Relaxed structures from a DFT study of these cases:
- an O vacancy near the interface of amorphous Al2O3 on amorphous InGaZnO4
- an O vacancy with added 2 H near the interface of amorphous Al2O3 on amorphous InGaZnO4

They can include metastable forms and reference structures, such as a clean host or a free molecule. Learned potentials proposed many of the starting structures, and made any amorphous part.

A periodic cell (Al52Ga20H2In20O157Zn20, charge +4), relaxed in HSE06:
271
Lattice="11 0 0 0 11 0 0 0 25.6374" pbc="T T T"
O 0.275 9.887 0.206
O 7.58 9.447 0.277
Ga 8.272 3.704 0.352
O 5.546 7.128 0.383
In 2.593 3.928 0.481
Zn 6.972 0.231 0.731
Zn 3.615 0.525 0.709
Ga 5.687 5.304 1.026
O 8.914 5.306 1.058
In 3.525 7.476 1.137
In 9.42 9.06 1.096
O 6.016 3.262 1.166
In 10.916 6.102 1.192
O 1.363 7.688 1.161
O 3.842 5.347 1.337
O 3.154 2.221 1.639
O 9.126 2.646 1.623
Zn 0.026 2.873 1.622
O 3.333 9.804 1.62
O 0.447 0.94 1.717
Zn 1.452 9.648 1.83
O 0.901 4.481 2.209
O 5.814 0.331 2.349
O 8.776 10.609 2.45
Ga 5.811 2.154 2.567
O 9.638 7.52 2.569
O 6.372 5.662 2.805
Zn 8.405 5.813 2.914
Ga 10.353 0.318 3.043
O 4.303 7.708 3.095
Ga 2.881 2.056 3.431
Zn 8.86 2.893 3.515
O 0.366 9.734 3.48
In 4.247 9.9 3.5
O 7.157 2.112 3.838
O 1.053 6.743 3.771
O 4.623 2.741 3.882
Zn 4.984 4.754 3.919
Ga 1.344 4.903 3.982
Ga 10.725 7.994 4.008
In 7.356 10.945 4.133
O 2.932 0.408 4.179
O 9.301 4.595 4.239
Zn 2.876 7.154 4.305
In 6.021 7.385 4.326
O 10.113 1.478 4.449
O 1.678 3.039 4.357
O 5.997 9.44 4.449
O 3.215 5.222 4.591
Zn 1.578 10.251 4.99
O 7.876 6.955 5.082
O 2.936 8.886 5.134
Ga 5.78 2.492 5.468
O 6.182 4.316 5.501
O 8.699 10.059 5.489
Zn 0.159 2.933 5.628
O 10.635 8.16 5.821
O 0.853 4.896 5.91
O 6.625 0.964 5.972
In 8.298 5.053 5.954
O 5.026 6.921 6.146
In 2.801 4.052 6.343
In 9.737 0.549 6.413
O 4.222 2.43 6.619
In 8.633 8.262 6.631
Zn 0.288 6.529 6.743
O 0.74 10.756 6.666
In 3.79 8.343 6.948
O 9.787 2.603 7.021
Zn 2.792 0.97 7.067
O 1.556 2.51 7.133
Zn 5.714 5.454 7.26
O 4.174 10.476 7.3
O 9.395 6.332 7.393
O 1.723 7.672 7.638
In 6.375 10.862 7.666
O 7.439 4.449 7.777
Ga 0.736 9.257 7.761
O 7.062 8.888 7.919
O 4.016 4.575 8.037
O 8.466 0.445 8.122
In 8.124 2.567 8.454
Ga 4.481 2.687 8.541
O 6.134 1.882 8.7
In 0.292 2.995 8.726
O 10.116 9.044 8.684
Zn 8.556 5.53 9.015
O 4.124 8.398 9.031
O 1.906 9.863 9.144
O 3.318 1.276 9.168
Ga 3.82 10.315 9.166
O 5.874 6.185 9.266
O 9.49 3.8 9.569
O 10.961 1.204 9.736
Zn 2.25 7.864 9.73
In 6.185 8.191 9.678
Ga 4.353 5.326 9.758
O 1.721 3.967 9.895
O 5.588 10.438 9.903
In 9.409 10.887 9.915
Ga 10.008 7.893 10.198
Zn 1.609 0.391 10.252
O 8.396 6.976 10.325
O 4.545 3.54 10.359
O 0.588 7.039 10.53
Zn 6.235 1.296 10.61
O 8.159 1.463 10.603
O 3.284 6.441 10.82
Ga 2.832 2.958 11.016
O 9.754 9.387 11.343
In 9.369 2.857 11.529
O 2.992 9.663 11.548
In 1.339 5.357 11.575
O 2.235 1.402 11.741
O 5.676 8.552 11.928
Zn 4.747 10.408 11.967
Zn 7.638 6.173 12.05
O 5.243 1.29 12.24
O 0.071 3.747 12.162
Ga 4.369 7.193 12.176
O 2.913 4.135 12.435
O 8.141 4.333 12.41
O 5.669 5.936 12.394
Zn 4.79 4.237 12.589
O 10.314 1.139 12.727
Ga 1.117 1.282 13.141
Ga 9.718 8.922 13.13
Ga 2.114 9.175 13.053
O 8.181 7.845 13.222
O 3.309 7.783 13.543
O 0.482 8.27 13.451
O 0.836 5.556 13.749
Ga 6.586 8.629 13.655
Ga 6.005 1.601 13.869
Al 0.135 3.981 13.892
O 7.789 2.006 13.978
O 6.069 10.392 14.002
O 1.6 10.701 14.026
O 5.875 3.611 14.079
Al 7.879 3.86 14.086
O 0.982 2.531 14.483
In 9.485 1.039 14.594
O 9.595 3.838 14.739
Al 0.671 6.972 14.701
O 9.453 9.949 14.661
O 7.426 5.402 15.049
O 5.687 8.049 15.218
Al 5.701 4.955 15.279
O 4.225 5.833 15.282
O 5.015 1.249 15.447
Al 3.8 7.635 15.358
O 3.476 9.547 15.396
Al 5.012 10.439 15.415
O 10.14 7.186 15.556
O 2.081 6.893 15.738
Al 1.944 10.408 15.784
O 3.099 3.45 15.981
Al 2.737 5.212 16.09
Al 8.497 6.5 16.126
Al 9.857 8.901 16.072
Al 1.52 2.608 16.202
O 8.19 8.303 16.433
O 2.14 0.995 16.462
O 10.04 1.662 16.468
O 0.626 4.148 16.533
O 0.51 9.553 16.465
Al 4.528 2.578 16.576
Al 9.813 3.68 16.564
O 7.973 3.026 16.761
O 5.607 3.98 16.784
Al 6.464 8.179 16.929
O 5.601 9.951 17.024
O 9.013 5.183 17.198
O 6.823 6.357 17.331
H 6.53 0.113 17.447
O 4.09 7.72 17.386
Al 7.211 4.471 17.466
Al 8.675 1.744 17.709
O 2.707 10.112 17.846
O 7.091 0.798 17.923
O 2.697 5.289 17.873
Al 4.235 9.343 18.024
O 4.205 1.762 18.123
O 1.442 2.534 18.243
Al 0.998 9.459 18.247
Al 2.5 0.925 18.321
O 9.824 3.16 18.492
Al 1.317 4.353 18.504
Al 2.928 6.905 18.494
O 1.41 7.77 18.607
O 6.636 8.406 18.725
O 10.259 8.988 18.685
H 6.884 0.682 18.89
O 0.07 5.505 18.922
O 0.862 0.174 18.953
O 9.395 0.754 18.972
Al 10.907 1.787 19.011
Al 7.217 6.73 19.122
Al 9.368 4.89 19.224
O 7.411 4.601 19.251
O 8.94 6.71 19.346
Al 10.69 7.256 19.283
Al 9.486 10.175 19.744
Al 4.773 1.571 19.788
O 4.52 9.399 19.759
Al 6.309 9.582 20.032
O 3.572 6.701 20.137
O 3.211 0.74 20.167
O 6.069 0.433 20.3
O 1.965 4.181 20.306
O 6.056 6.319 20.402
O 5.835 2.802 20.544
O 8.005 9.795 20.497
O 0.452 1.868 20.685
O 1.82 9.53 20.748
Al 0.937 0.116 20.841
Al 6.183 4.571 20.774
O 9.735 4.6 20.967
O 0.018 7.336 21.017
Al 2.938 5.403 21.125
Al 3.488 10.058 21.087
O 10.352 10.412 21.223
Al 4.941 7.393 21.294
Al 1.376 3.029 21.523
O 6.161 8.718 21.62
O 4.374 4.549 21.721
Al 6.711 1.631 21.763
Al 0.005 5.692 21.832
Al 1.512 8.045 21.811
O 3.52 8.421 22.074
O 1.805 6.245 22.166
Al 7.652 9.531 22.203
O 8.299 2.341 22.254
O 7.157 4.809 22.308
Al 8.842 4.197 22.441
O 2.715 2.42 22.542
O 1.137 0.234 22.608
O 0.512 4.015 22.656
O 3.976 10.946 22.661
O 6.98 0.071 22.85
Al 4.193 3.29 22.934
Al 10.611 10.179 22.98
O 5.617 2.241 23.103
O 9.734 5.887 23.105
O 5.076 6.703 23.074
O 9.068 9.047 23.115
Al 2.559 0.813 23.323
O 0.694 8.714 23.314
Al 6.514 5.808 23.634
Al 4.118 8.08 23.705
Al 5.411 10.938 23.722
Al 9.271 7.404 23.823
Al 8.801 1.77 23.879
O 10.059 0.55 24.182
O 9.36 3.534 24.208
O 7.529 7.181 24.159
Al 0.135 3.936 24.346
O 5.371 9.226 24.281
O 4.12 3.471 24.682
O 2.817 8.012 24.814
O 2.229 0.517 24.982
Al 5.775 2.66 25.014
O 6.592 4.638 24.995
O 7.554 1.969 25.147
Al 1.018 8.327 25.057
O 1.01 5.142 25.249
Al 6.556 8.263 25.192
O 5.26 0.837 25.253
O 0.653 2.568 25.331
O 10.235 7.607 25.295
Al 0.51 0.729 25.495

A periodic cell (Al52Ga20H2In20O157Zn20, charge +2), relaxed in HSE06:
271
Lattice="11 0 0 0 11 0 0 0 25.6374" pbc="T T T"
O 7.597 9.474 0.216
O 0.269 9.911 0.236
Ga 8.318 3.757 0.302
In 2.606 3.956 0.49
O 5.699 7.198 0.627
Zn 6.942 0.236 0.672
Zn 3.552 0.542 0.654
Ga 5.702 5.316 1.069
O 9.002 5.332 1.066
In 10.971 6.137 1.145
In 3.584 7.52 1.072
O 1.401 7.714 1.123
In 9.417 9.076 1.055
O 5.864 3.228 1.173
O 3.851 5.397 1.302
O 3.071 2.206 1.623
O 9.091 2.686 1.614
Zn 0 2.891 1.612
O 3.34 9.816 1.584
O 0.4 0.961 1.728
Zn 1.463 9.646 1.829
O 0.928 4.477 2.183
O 5.821 0.286 2.334
O 9.649 7.541 2.526
O 8.791 10.579 2.48
Ga 5.805 2.11 2.564
O 6.385 5.585 2.86
Zn 8.445 5.813 2.906
Ga 10.357 0.307 3.071
O 4.29 7.711 3.082
Ga 2.844 2.021 3.417
Zn 8.828 2.877 3.508
O 0.39 9.731 3.486
In 4.274 9.889 3.459
O 1.043 6.72 3.724
O 7.148 2.06 3.83
O 4.593 2.676 3.871
Zn 4.979 4.689 3.955
Ga 1.351 4.877 3.961
Ga 10.73 7.987 3.963
O 2.915 0.357 4.133
In 7.362 10.912 4.129
O 9.273 4.564 4.261
Zn 2.861 7.133 4.255
In 6.005 7.343 4.294
O 1.658 3.009 4.365
O 6.004 9.402 4.448
O 10.106 1.466 4.483
O 3.203 5.199 4.573
O 7.883 6.949 5.019
Zn 1.602 10.196 4.999
O 2.953 8.837 5.138
Ga 5.688 2.407 5.488
O 6.13 4.217 5.527
O 8.721 10.072 5.51
Zn 0.109 2.958 5.635
O 10.63 8.139 5.767
O 0.831 4.888 5.877
In 8.18 5.045 5.92
O 6.572 0.897 5.962
O 5.076 6.84 6.153
In 2.776 4.016 6.345
In 9.754 0.542 6.459
O 4.118 2.302 6.581
In 8.638 8.252 6.592
Zn 0.242 6.516 6.687
O 0.812 10.749 6.702
In 3.849 8.277 6.923
O 9.727 2.595 7.046
Zn 2.722 0.912 7.087
O 1.478 2.526 7.176
O 4.161 10.367 7.341
Zn 5.576 5.369 7.398
O 9.351 6.321 7.354
O 1.717 7.642 7.595
In 6.31 10.814 7.668
O 7.39 4.449 7.766
Ga 0.791 9.254 7.813
O 7.053 8.838 7.883
O 3.938 4.466 8.027
O 8.383 0.447 8.126
In 8.039 2.576 8.431
Ga 4.345 2.687 8.552
O 10.107 9.056 8.577
O 6.037 1.885 8.666
In 0.208 3.033 8.746
Zn 8.487 5.566 8.973
O 4.165 8.269 9.023
O 3.276 1.146 9.105
Ga 3.819 10.162 9.224
O 1.906 9.753 9.278
O 5.89 6.041 9.35
O 10.878 1.185 9.634
O 9.405 3.868 9.58
Zn 2.236 7.556 9.556
In 6.249 8.071 9.644
O 5.611 10.364 9.909
In 9.305 10.942 9.912
Zn 1.587 0.51 10.035
O 1.572 3.853 10.072
Ga 10.014 7.959 10.107
O 8.373 7.07 10.253
O 4.429 3.366 10.413
Ga 4.658 5.222 10.427
O 0.465 6.931 10.42
Zn 6.102 1.348 10.553
O 8.08 1.573 10.596
O 3.116 6.348 10.797
Ga 2.777 2.958 11.222
O 9.72 9.428 11.235
In 9.116 3.063 11.547
In 1.16 5.29 11.59
O 3.358 9.284 11.607
O 2.115 1.315 11.695
O 5.875 8.342 11.941
Ga 4.186 7.383 12.011
Zn 5.066 10.236 12.019
O 5.222 5.798 12.149
Zn 8.112 6.474 12.112
O 5.311 1.122 12.258
O 10.882 3.501 12.355
O 8.133 4.64 12.472
O 2.701 4.127 12.631
O 10.283 0.345 13.098
Ga 1.01 1.097 13.108
Ga 2.248 9.142 13.064
Ga 9.912 9.418 13.11
O 8.415 8.047 13.287
O 0.508 8.429 13.432
Zn 4.352 4.623 13.469
O 0.425 5.657 13.563
O 3.274 7.657 13.583
O 7.917 2.107 13.743
Ga 6.655 8.397 13.708
Ga 6.069 1.795 13.753
O 1.891 10.692 13.958
O 5.925 3.627 14.061
Al 0.07 3.977 14.105
Al 7.743 4.012 14.085
O 6.204 10.133 14.054
O 0.799 2.327 14.404
Al 0.627 7.034 14.592
In 9.476 1.253 14.901
O 9.431 3.737 14.915
O 7.49 5.581 15.024
O 9.415 9.928 15.043
H 8.461 9.789 15.109
O 5.192 1.275 15.348
O 4.163 5.727 15.291
O 5.795 7.62 15.251
O 3.638 9.493 15.325
Al 3.728 7.561 15.363
Al 5.144 10.488 15.397
O 2.019 6.839 15.634
O 10.287 7.197 15.714
Al 2.148 10.418 15.719
O 3.112 3.412 15.778
Al 5.851 5.705 15.835
O 0.744 4.286 15.928
Al 2.493 5.09 16.033
Al 1.459 2.541 16.102
Al 8.684 6.474 16.051
H 8.109 0.522 16.261
O 2.299 1.013 16.341
Al 4.63 2.722 16.366
O 0.695 9.574 16.359
O 8.266 8.193 16.464
Al 10.015 8.84 16.46
O 10.596 1.922 16.601
Al 9.803 3.589 16.742
O 5.772 4.084 16.734
O 5.649 9.74 16.901
Al 6.595 8.206 16.988
O 8.94 5.148 17.209
O 8.078 2.826 17.274
O 3.961 7.652 17.31
O 6.651 6.36 17.39
Al 7.271 4.357 17.644
O 2.856 10.194 17.745
Al 7.921 1.179 17.807
O 2.512 5.237 17.808
O 4.355 1.955 17.922
Al 4.279 9.266 17.927
O 1.598 2.626 18.056
Al 1.155 9.605 18.104
Al 2.705 1.102 18.177
Al 2.766 6.862 18.38
O 10.207 9.093 18.385
O 10.361 3.541 18.519
Al 10.93 1.803 18.623
O 1.416 7.961 18.601
O 6.544 0.526 18.652
O 9.366 0.8 18.734
Al 1.203 4.321 18.682
O 0.92 0.216 18.804
O 6.766 8.463 18.762
O 0.155 5.756 18.884
Al 9.488 5.064 19.242
Al 7.24 6.762 19.198
O 7.503 4.768 19.349
O 8.989 6.858 19.333
Al 10.747 7.423 19.293
Al 5.176 1.519 19.472
Al 9.515 10.288 19.617
O 4.596 9.331 19.682
Al 6.421 9.953 19.832
O 3.396 0.911 19.89
O 3.503 6.722 19.97
O 0.494 1.922 20.419
O 1.916 4.255 20.361
O 5.983 6.381 20.394
O 6.034 2.809 20.452
O 8.05 10.148 20.5
Al 1.01 0.205 20.704
Al 6.172 4.619 20.833
Al 4.891 7.757 20.799
O 2.11 9.772 20.824
O 5.617 0.356 20.874
O 9.804 4.725 20.956
O 0.147 7.487 21.005
O 10.505 10.319 21.023
Al 3.796 10.488 20.956
Al 2.986 5.477 21.102
Al 1.319 3 21.484
O 6.246 8.791 21.473
O 4.404 4.556 21.656
Al 6.637 1.669 21.826
Al 0.088 5.79 21.84
Al 1.701 8.188 21.785
O 3.634 8.258 22.019
Al 7.635 9.625 22.147
O 8.296 2.35 22.246
O 1.85 6.294 22.169
O 7.217 4.854 22.323
Al 8.903 4.207 22.408
O 1.01 0.476 22.501
O 2.704 2.453 22.505
O 0.461 3.984 22.636
O 3.891 10.95 22.75
Al 10.634 10.238 22.849
Al 4.164 3.347 22.927
O 7.023 0.111 23
O 9.103 9.079 22.977
O 5.63 2.382 23.126
O 9.808 5.949 23.093
Al 2.475 0.846 23.299
O 0.801 8.875 23.269
O 5.061 6.471 23.562
Al 4.167 7.929 23.65
Al 6.601 5.772 23.719
Al 5.378 10.853 23.731
Al 9.301 7.469 23.768
Al 8.727 1.728 23.867
O 10.018 0.529 24.154
O 9.336 3.548 24.199
O 7.602 7.181 24.187
O 5.382 9.148 24.242
Al 0.123 3.921 24.332
O 4.086 3.474 24.685
O 2.845 8.053 24.77
O 2.144 0.514 24.948
Al 5.738 2.646 25.028
Al 1.059 8.405 25.013
O 6.708 4.625 25.108
O 5.216 0.817 25.225
O 7.526 1.964 25.173
O 1.024 5.121 25.22
O 10.292 7.667 25.223
Al 6.572 8.232 25.19
O 0.585 2.557 25.33
Al 0.443 0.736 25.492

A periodic cell (Al52Ga20H2In20O157Zn20, charge +2), relaxed in HSE06:
271
Lattice="11 0 0 0 11 0 0 0 25.6374" pbc="T T T"
O 7.586 9.47 0.216
O 0.26 9.903 0.228
Ga 8.316 3.758 0.301
In 2.599 3.95 0.496
O 5.691 7.196 0.631
Zn 6.943 0.238 0.67
Zn 3.545 0.542 0.657
In 9.409 9.069 1.045
Ga 5.695 5.314 1.062
O 8.993 5.328 1.082
In 3.577 7.517 1.072
O 1.392 7.71 1.129
O 5.848 3.232 1.164
In 10.964 6.128 1.15
O 3.843 5.394 1.306
O 3.07 2.199 1.641
O 9.09 2.681 1.611
Zn -0.001 2.884 1.61
O 3.326 9.828 1.606
O 0.397 0.951 1.724
Zn 1.448 9.646 1.823
O 0.927 4.469 2.189
O 5.821 0.291 2.342
O 9.639 7.544 2.525
O 8.782 10.584 2.462
Ga 5.788 2.118 2.552
O 6.375 5.582 2.856
Zn 8.438 5.811 2.923
Ga 10.347 0.304 3.065
O 4.279 7.712 3.081
Ga 2.843 2.019 3.436
Zn 8.834 2.877 3.504
O 0.381 9.73 3.486
In 4.25 9.89 3.481
O 1.023 6.704 3.727
O 7.136 2.088 3.816
O 4.592 2.688 3.873
Zn 4.97 4.696 3.949
Ga 1.335 4.865 3.975
Ga 10.723 7.985 3.958
In 7.352 10.917 4.098
O 2.914 0.371 4.2
Zn 2.842 7.122 4.226
O 9.293 4.557 4.268
In 5.998 7.339 4.282
O 1.647 3.006 4.373
O 5.995 9.401 4.445
O 10.095 1.462 4.477
O 3.196 5.196 4.581
O 7.879 6.915 4.995
Zn 1.566 10.196 5.019
O 2.914 8.826 5.119
Ga 5.736 2.432 5.461
O 6.15 4.247 5.526
O 8.708 10.065 5.478
Zn 0.126 2.938 5.657
O 10.614 8.127 5.764
O 6.629 0.927 5.943
O 0.843 4.888 5.907
In 8.213 5.019 5.94
O 5.075 6.846 6.145
In 9.726 0.538 6.448
In 2.791 4.034 6.37
In 8.618 8.232 6.527
O 4.179 2.336 6.578
Zn 0.247 6.523 6.706
O 0.755 10.73 6.71
In 3.813 8.265 6.889
Zn 2.784 0.94 7.025
O 9.756 2.586 7.061
O 1.517 2.508 7.174
O 4.192 10.382 7.258
Zn 5.61 5.354 7.358
O 9.348 6.328 7.363
O 1.688 7.666 7.627
In 6.361 10.842 7.631
O 7.423 4.413 7.788
O 7.057 8.859 7.803
Ga 0.757 9.275 7.865
O 3.977 4.478 8.04
O 8.431 0.423 8.154
In 8.097 2.552 8.504
Ga 4.417 2.694 8.54
O 6.082 1.841 8.686
O 10.117 9.079 8.73
In 0.247 3.023 8.764
Zn 8.556 5.514 8.996
O 4.157 8.291 8.973
O 3.334 1.158 9.075
Ga 3.831 10.198 9.111
O 5.902 6.068 9.31
O 1.938 9.805 9.253
In 6.246 8.086 9.524
O 9.454 3.813 9.634
Zn 2.238 7.626 9.601
O 10.92 1.193 9.711
O 5.596 10.315 9.899
O 1.649 3.888 10.024
In 9.369 10.903 9.971
Zn 1.655 0.549 10.058
Ga 9.957 7.918 10.218
O 8.298 7.037 10.261
O 4.532 3.393 10.397
Ga 4.669 5.26 10.383
O 0.481 6.969 10.471
Zn 6.163 1.318 10.587
O 8.108 1.505 10.613
O 3.19 6.397 10.803
Ga 2.854 3.013 11.171
O 9.659 9.385 11.38
In 1.187 5.319 11.603
O 3.209 9.241 11.587
O 2.243 1.369 11.696
In 9.29 2.842 11.668
Zn 4.851 10.273 11.871
Zn 7.574 6.174 11.968
O 5.409 5.921 12.088
Ga 4.165 7.442 12.055
O 5.734 8.528 12.176
O 5.363 1.033 12.302
O 10.98 3.702 12.316
O 8.091 4.408 12.428
O 2.849 4.233 12.522
O 10.201 1.047 12.831
Ga 1.02 1.264 13.044
Ga 2.109 9.121 13.045
Ga 9.692 8.983 13.191
O 8.263 7.726 13.255
O 0.449 8.313 13.422
Zn 4.407 4.714 13.454
O 3.195 7.654 13.609
O 0.667 5.641 13.672
Ga 6.003 1.847 13.784
Ga 6.632 8.31 13.796
O 1.685 10.698 13.892
O 7.818 2.063 13.98
O 5.886 3.662 14.05
Al 0.123 4.016 14.103
Al 7.757 3.965 14.106
O 1.028 2.489 14.361
O 6.493 10.124 14.416
Al 0.658 7.025 14.671
O 9.415 9.959 14.748
In 9.488 1.128 14.838
H 7.366 10.327 14.801
O 9.476 3.798 14.854
O 7.436 5.552 15.032
O 3.624 9.575 15.238
O 4.143 5.737 15.285
O 5.716 7.642 15.292
O 5.14 1.297 15.367
Al 3.71 7.579 15.383
Al 5.091 10.546 15.528
Al 2.076 10.454 15.64
O 10.223 7.239 15.652
O 3.109 3.443 15.833
O 2.019 6.884 15.754
Al 5.822 5.692 15.878
O 0.712 4.296 16.044
Al 8.64 6.48 16.038
Al 1.47 2.55 16.105
Al 2.477 5.104 16.068
Al 9.89 8.955 16.244
O 2.309 1.012 16.317
O 0.627 9.61 16.299
H 8.175 0.319 16.368
Al 4.601 2.739 16.412
O 8.2 8.226 16.384
O 10.604 1.899 16.498
Al 9.852 3.591 16.675
O 5.759 4.08 16.77
Al 6.565 8.23 17.016
O 5.572 9.747 16.984
O 8.087 2.78 17.208
O 8.928 5.132 17.177
O 3.947 7.659 17.323
O 6.644 6.387 17.385
Al 7.299 4.298 17.627
O 2.801 10.172 17.721
Al 7.939 1.149 17.803
O 2.533 5.227 17.84
O 4.336 1.924 17.935
Al 4.208 9.253 17.99
Al 1.063 9.6 18.045
O 1.583 2.597 18.06
Al 2.677 1.064 18.177
Al 2.729 6.867 18.377
O 10.174 9.115 18.364
O 10.347 3.521 18.488
Al 10.926 1.799 18.647
O 1.385 7.973 18.577
O 6.548 0.533 18.664
Al 1.187 4.312 18.654
O 0.908 0.206 18.8
O 9.371 0.822 18.765
O 6.778 8.467 18.779
O 0.143 5.752 18.855
Al 9.484 5.052 19.214
Al 7.229 6.748 19.182
O 7.496 4.744 19.326
O 8.975 6.84 19.305
Al 10.72 7.43 19.251
Al 5.166 1.502 19.481
Al 9.509 10.286 19.616
O 4.587 9.32 19.713
Al 6.42 9.951 19.839
O 3.383 0.881 19.893
O 3.479 6.736 19.969
O 1.891 4.252 20.35
O 0.492 1.908 20.428
O 5.971 6.368 20.379
O 6.017 2.8 20.458
O 8.045 10.156 20.512
Al 1.008 0.187 20.704
Al 6.161 4.609 20.823
Al 4.886 7.745 20.811
O 2.106 9.758 20.842
O 5.608 0.347 20.884
O 9.794 4.716 20.933
O 0.135 7.478 20.972
O 10.5 10.31 21.025
Al 3.786 10.474 20.977
Al 2.966 5.473 21.085
Al 1.309 3 21.48
O 6.247 8.777 21.484
O 4.387 4.557 21.648
Al 6.629 1.664 21.831
Al 0.071 5.791 21.81
Al 1.686 8.175 21.774
O 3.628 8.245 22.029
O 8.289 2.348 22.249
O 1.831 6.285 22.159
Al 7.629 9.623 22.152
O 7.21 4.85 22.312
Al 8.902 4.205 22.396
O 1.006 0.463 22.507
O 2.693 2.452 22.505
O 0.438 3.975 22.631
Al 10.629 10.229 22.847
O 3.885 10.948 22.763
Al 4.152 3.35 22.925
O 7.014 0.108 23.009
O 9.096 9.078 22.984
O 5.621 2.386 23.128
O 9.794 5.947 23.071
Al 2.466 0.846 23.302
O 0.786 8.854 23.266
O 5.058 6.463 23.57
Al 6.6 5.766 23.712
Al 4.16 7.919 23.655
Al 5.371 10.846 23.74
Al 9.296 7.463 23.762
Al 8.722 1.729 23.869
O 10.011 0.529 24.157
O 9.33 3.55 24.203
O 7.598 7.174 24.189
Al 0.119 3.917 24.329
O 5.371 9.141 24.25
O 4.073 3.472 24.685
O 2.838 8.048 24.776
O 2.138 0.512 24.953
Al 5.73 2.646 25.022
Al 1.048 8.392 25.01
O 6.707 4.623 25.104
O 5.21 0.815 25.231
O 7.519 1.963 25.175
O 1.016 5.117 25.223
O 10.285 7.653 25.222
Al 6.565 8.225 25.189
O 0.584 2.554 25.33
Al 0.434 0.731 25.487
